Relaxed structures from a DFT study of these cases:
- the reaction InCl* + 2 F* → In vacancy + InF2Cl(g) at a top In atom (originally bonded to 3 O and 3 F) on fluorinated bixbyite In2O3(111), with 3.4 F per nm²
- the reaction In* + 3 F* → In vacancy + InF3(g) at a top In atom (originally bonded to 3 O and 3 F) on fluorinated bixbyite In2O3(111), with 3.4 F per nm²
- the reaction In* + 3 F* + HCl(g) → In vacancy + InF2Cl(g) + HF(g) at a top In atom (originally bonded to 3 O and 3 F) on fluorinated bixbyite In2O3(111), with 3.4 F per nm²
- the reaction In* + F* + HCl(g) → InCl* + HF(g) at a top In atom (originally bonded to 3 O and 3 F) on fluorinated bixbyite In2O3(111), with 3.4 F per nm²
- gaseous InF2Cl
- the reaction In* + 3 F* + SiCl4(g) → In vacancy + InF2Cl(g) + SiFCl3(g) at a top In atom (originally bonded to 3 O and 3 F) on fluorinated bixbyite In2O3(111), with 3.4 F per nm²
- the reaction In* + F* + SiCl4(g) → InCl* + SiFCl3(g) at a top In atom (originally bonded to 3 O and 3 F) on fluorinated bixbyite In2O3(111), with 3.4 F per nm²
- a top In atom (originally bonded to 3 O and 3 F) carrying 1 Cl (the surface has 1 F fewer) on fluorinated bixbyite In2O3(111), with 3.4 F per nm²

They can include metastable forms and reference structures, such as a clean host or a free molecule. Learned potentials proposed many of the starting structures, and made any amorphous part.

A slab (1 Cl, 11 F, 48 In and 66 O atoms), relaxed in r2SCAN+rVV10 with the first 43 atoms held:
126
Lattice="14.3236 0 0 -7.1618 12.4046 0 0 0 27.5" pbc="T T F"
F 4.151 0.143 6.001
F 12.12 3.526 6
F 5.206 8.733 6
F -0.077 6.39 6.285
F 1.662 9.144 6.285
F -1.592 9.274 6.285
O 3.451 6.006 6.653
O -3.689 6.41 6.653
O 0.23 12.391 6.653
O 8.844 3.03 6.839
O 5.36 3.228 6.839
O 7.274 6.145 6.839
O 10.521 0.148 6.889
O 2.026 3.216 6.889
O 8.93 9.039 6.889
In -1.907 5.341 7.19
In 3.485 8.084 7.189
In -1.586 11.382 7.19
In 3.672 1.929 7.34
In 7.034 1.99 7.258
In 10.812 2.217 7.339
In 9.079 5.097 7.258
In 5.366 5.315 7.258
In 6.993 8.256 7.339
In -0.003 8.269 7.433
In 1.715 5.209 7.535
In -3.512 8.311 7.535
In 1.789 11.287 7.535
In 0.351 2.24 7.654
In -5.401 10.977 7.653
In 5.042 11.591 7.654
O 1.878 0.639 7.798
O 12.827 1.309 7.797
O 6.772 10.455 7.797
O -0.246 4.362 8.107
O 3.502 10.012 8.106
O -3.265 10.432 8.107
O 5.278 0.785 8.201
O 11.001 4.179 8.202
O 5.2 7.438 8.201
O -1.668 7.31 8.318
O 1.661 7.307 8.317
O -0.001 10.191 8.318
O 7.311 2.246 9.328
O 5.448 4.947 9.328
O 8.719 5.21 9.328
O 10.556 1.842 9.539
O 3.479 2.341 9.533
O 7.444 8.221 9.538
O 1.934 4.873 9.706
O -3.912 8.288 9.704
O 1.971 11.645 9.708
O 0.29 2.018 9.834
O -5.563 11.137 9.836
O 5.263 11.648 9.836
In 2.06 0.868 10.15
In 5.417 1.287 10.209
In 12.539 1.345 10.168
In 10.498 4.049 10.209
In 5.564 7.063 10.206
In 6.881 10.187 10.163
In -0.001 4.137 10.312
In -3.58 10.332 10.309
In 3.576 10.343 10.318
In 7.158 4.135 10.364
In 8.755 1.206 10.462
In 3.822 4.216 10.461
In 1.782 6.922 10.47
In 8.898 6.982 10.461
In -2.063 7.396 10.469
In 0.273 10.489 10.471
O -0.297 6.249 10.784
O 1.901 9.028 10.789
O -1.603 9.532 10.784
O -1.927 3.387 10.938
O 5.182 9.037 10.935
O -3.263 12.373 10.93
O 6.874 0.046 11.125
O 10.844 5.93 11.124
O 3.76 6.424 11.124
O 5.595 3.044 11.377
O 8.883 3.33 11.376
O 6.995 6.033 11.378
O 12.653 0.941 12.326
O 1.667 0.977 12.291
O 7.15 10.492 12.318
O 9.109 0.849 12.463
O 0.256 3.938 12.509
O 3.328 4.08 12.461
O 9.032 7.48 12.458
O -3.885 10.208 12.502
O 3.643 10.67 12.53
O 1.485 6.973 12.819
O -1.872 7.627 12.822
O 0.376 10.209 12.819
In -0.352 6.033 12.97
In 2.109 9.088 12.973
In -1.765 9.689 12.969
In -1.706 3.062 13.106
In 5.36 9.358 13.098
In -3.662 12.349 13.1
In 0.028 0.02 13.177
In 7.316 0.016 13.323
In 3.496 6.044 13.32
In 10.648 6.348 13.32
In 1.899 2.933 13.445
In 8.748 9.295 13.438
In 10.799 0.201 13.468
In 8.946 2.971 13.457
In 5.235 3.167 13.458
In 7.281 6.274 13.459
O 3.781 8.116 13.75
O -1.781 11.621 13.748
O -2.02 5.058 13.75
O 7.047 2.123 13.872
O 8.963 5.06 13.876
O 5.461 5.237 13.871
O 3.668 1.844 14.003
O 10.874 2.283 13.993
O 6.932 8.289 14.001
F 0.08 1.929 14.328
F -5.491 11.425 14.31
F 2.177 4.762 14.638
F -4.136 8.147 14.636
F 1.89 11.933 14.648
Cl 5.507 11.495 14.954

A molecule (1 Cl, 2 F and 1 In atoms), relaxed in r2SCAN+rVV10:
4
pbc="F F F"
In 0.016 0.046 -0.01
F 0.393 1.361 1.345
F 0.333 0.644 -1.814
Cl -0.742 -2.051 0.479

A molecule (2 Cl, 4 F and 2 In atoms), relaxed in r2SCAN+rVV10:
8
pbc="F F F"
In 0.502 0.579 -1.459
F 0.971 0.635 0.586
F 1.763 -0.669 -2.197
Cl -0.316 2.553 -2.244
In -0.502 -0.579 1.459
F -1.763 0.668 2.198
F -0.972 -0.635 -0.586
Cl 0.317 -2.554 2.241
